Relaxed structures from a DFT study of the aqueous equilibrium [Zn(H2O)6]²⁺ + CH5N ⇌ [Zn(CH5N)(H2O)5]²⁺ + H2O; ligand, in any protonation state: methylamine

They can include metastable forms and fragments. Learned potentials proposed many of the starting structures.

A dissolved species (1 C, 15 H, 1 N, 5 O and 1 Zn atoms, charge +2, singlet), relaxed in B3LYP-D4 in a continuum of water:
23
pbc="F F F"
Zn 0.423 -0.035 0.199
C -2.167 0.279 -1.412
N -1.621 -0.262 -0.149
H -1.98 1.36 -1.456
H -1.661 -0.197 -2.261
H -3.25 0.1 -1.494
H -2.114 0.161 0.643
H -1.829 -1.262 -0.088
O 0.166 1.855 1.211
O 2.527 0.099 0.623
O 0.942 1.08 -1.574
O 0.934 -1.842 -0.867
O 0.348 -1.119 2.087
H 0.929 2.133 1.743
H -0.596 1.908 1.81
H 2.742 0.12 1.57
H 2.964 0.876 0.24
H 0.833 0.572 -2.394
H 0.405 1.879 -1.698
H 0.321 -2.586 -0.751
H 1.812 -2.194 -0.644
H -0.369 -0.846 2.683
H 0.237 -2.078 1.981

A dissolved species (1 C, 13 H, 1 N, 4 O and 1 Zn atoms, charge +2, singlet), relaxed in B3LYP-D4 in a continuum of water:
20
pbc="F F F"
Zn 0.493 -0.074 0.149
C -2.303 0.44 -0.704
N -1.216 -0.56 -0.832
H -3.202 0.124 -1.254
H -2.555 0.566 0.357
H -1.957 1.404 -1.102
H -1.545 -1.469 -0.492
H -0.998 -0.704 -1.823
O 1.457 0.802 -1.557
O -0.211 -0.735 2.066
O 2.119 -1.316 0.377
O 0.75 1.758 1.052
H 2.381 1.071 -1.419
H 1.47 0.237 -2.347
H 0.441 -0.709 2.785
H -0.576 -1.635 2.083
H 2.587 -1.577 -0.433
H 1.968 -2.134 0.88
H 0.114 1.981 1.752
H 0.782 2.528 0.461

A dissolved species (1 C, 11 H, 1 N, 3 O and 1 Zn atoms, charge +2, singlet), relaxed in B3LYP-D4 in a continuum of water:
17
pbc="F F F"
Zn 0.087 0.568 -0.02
C 0.045 -2.377 0.189
N 0.487 -1.153 0.907
H 0.537 -2.418 -0.792
H -1.042 -2.337 0.041
H 0.302 -3.279 0.763
H 0.057 -1.129 1.838
H 1.497 -1.202 1.078
O 0.259 0.474 -2.029
O 1.334 2.102 0.392
O -1.817 1.203 0.265
H 1.098 2.964 0.007
H -0.181 -0.277 -2.465
H -2.059 2.041 -0.166
H 1.516 2.27 1.333
H -2.113 1.282 1.188
H -0.008 1.267 -2.527

A dissolved species (1 C, 15 H, 1 N, 5 O and 1 Zn atoms, charge +2, singlet), relaxed in B3LYP-D4 in a continuum of water:
23
pbc="F F F"
Zn 0.041 0.463 -0.065
C -0.349 -2.529 0.47
N 0.261 -1.57 -0.473
H 0.057 -2.359 1.477
H -1.435 -2.37 0.501
H -0.15 -3.571 0.176
H -0.104 -1.738 -1.415
H 1.267 -1.753 -0.54
O 1.631 0.541 1.404
O -0.122 2.581 0.29
O 1.404 0.974 -1.672
O -1.338 0.292 1.578
O -1.62 0.773 -1.425
H 1.477 -0.033 2.172
H 2.498 0.275 1.059
H 0.71 3.016 0.538
H -0.465 3.089 -0.463
H 1.759 1.876 -1.618
H 2.18 0.398 -1.772
H -1.716 1.154 1.817
H -2.098 -0.296 1.443
H -1.45 0.463 -2.329
H -2.438 0.324 -1.153

A dissolved species with 12 outer waters (1 C, 39 H, 1 N, 17 O and 1 Zn atoms, charge +2, singlet), relaxed in B3LYP-D4 in a continuum of water:
59
pbc="F F F"
Zn -0.54 0.211 -0.342
C -3.015 0.002 -2.233
N -2.595 0.046 -0.82
H -2.691 0.918 -2.742
H -2.542 -0.856 -2.729
H -4.108 -0.091 -2.332
H -3.069 0.82 -0.349
H -2.918 -0.799 -0.343
O -0.983 1.93 0.899
O 1.557 0.286 0.223
O -0.104 1.706 -1.9
O -0.029 -1.343 -1.771
O -0.82 -1.198 1.249
H -0.206 2.474 1.179
H -1.51 1.743 1.72
H 1.692 0.464 1.192
H 1.994 1.047 -0.222
H -0.107 1.286 -2.795
H -0.829 2.375 -1.874
H -0.663 -2.109 -1.671
H 0.852 -1.719 -1.552
H -0.584 -0.909 2.162
H -0.384 -2.073 1.117
O 2.331 -2.183 -0.6
H 2.283 -1.27 -0.227
H 3.235 -2.313 -0.921
O -1.612 -3.425 -1.238
H -1.618 -4.136 -1.918
H -0.998 -3.726 -0.537
O -2.373 1.301 3.123
H -1.651 0.76 3.524
H -2.513 2.038 3.736
O -0.213 -0.235 3.739
H 0.625 0.254 3.525
H -0.02 -0.805 4.498
O -0.047 0.106 -4.101
H 0.816 0.068 -4.541
H -0.005 -0.576 -3.388
O 4.438 0.817 3.863
H 4.628 1.466 4.559
H 5.15 0.94 3.215
O -2.127 3.385 -1.155
H -1.923 4.33 -1.094
H -1.846 3.002 -0.293
O 1.257 3.403 1.5
H 1.197 4.345 1.715
H 1.702 3.341 0.622
O 2.226 2.688 -0.953
H 2.906 2.993 -1.571
H 1.419 2.483 -1.486
O 1.924 1.07 2.79
H 1.772 2.007 2.532
H 2.834 1.019 3.17
O 0.395 -3.611 0.706
H 0.677 -4.201 1.421
H 1.218 -3.26 0.293
O -1.72 -5.395 -3.201
H -1.869 -5.002 -4.075
H -0.892 -5.891 -3.298

A dissolved species with 12 outer waters (1 C, 37 H, 1 N, 16 O and 1 Zn atoms, charge +2, singlet), relaxed in B3LYP-D4 in a continuum of water:
56
pbc="F F F"
Zn -1.062 0.032 -0.173
C -4 0.27 -0.652
N -2.859 -0.642 -0.889
H -4.941 -0.15 -1.037
H -4.103 0.447 0.427
H -3.807 1.231 -1.146
H -3.043 -1.549 -0.446
H -2.772 -0.833 -1.891
O -0.456 0.815 -2.093
O -1.62 -0.551 1.854
O 0.538 -1.193 -0.083
O -0.881 1.964 0.53
H 0.502 1.068 -2.076
H -0.514 0.095 -2.773
H -0.836 -0.773 2.421
H -2.118 -1.402 1.769
H 1.082 -1.352 -0.9
H 0.422 -2.053 0.39
H -1.456 2.116 1.327
H -1.165 2.608 -0.171
O -2.636 -3.004 1.266
H -3.161 -3.513 1.903
H -1.717 -3.347 1.35
O -0.321 -1.353 -3.714
H -0.203 -1.215 -4.666
H 0.588 -1.493 -3.354
O 1.905 2.005 0.749
H 0.925 2.088 0.766
H 2.263 2.886 1.014
O 0.091 -3.357 1.506
H 0.669 -4.134 1.534
H 0.325 -2.804 2.291
O 0.538 -1.346 3.289
H 1.352 -0.829 3.035
H 0.505 -1.347 4.257
O 4.288 -2.935 -2.27
H 4.301 -3.549 -1.518
H 4.37 -3.507 -3.05
O 2.69 0.07 2.508
H 3.324 -0.487 2.033
H 2.414 0.764 1.855
O 2.2 1.348 -1.861
H 2.611 2.067 -2.364
H 2.201 1.634 -0.909
O -2.45 1.906 2.722
H -3.38 2.111 2.538
H -2.362 0.937 2.566
O -1.634 3.282 -1.698
H -1.079 4.012 -2.012
H -1.269 2.475 -2.126
O 2.023 -1.374 -2.304
H 2.305 -0.434 -2.247
H 2.84 -1.927 -2.299
O 3.023 4.413 1.46
H 2.661 5.17 0.973
H 2.887 4.638 2.394
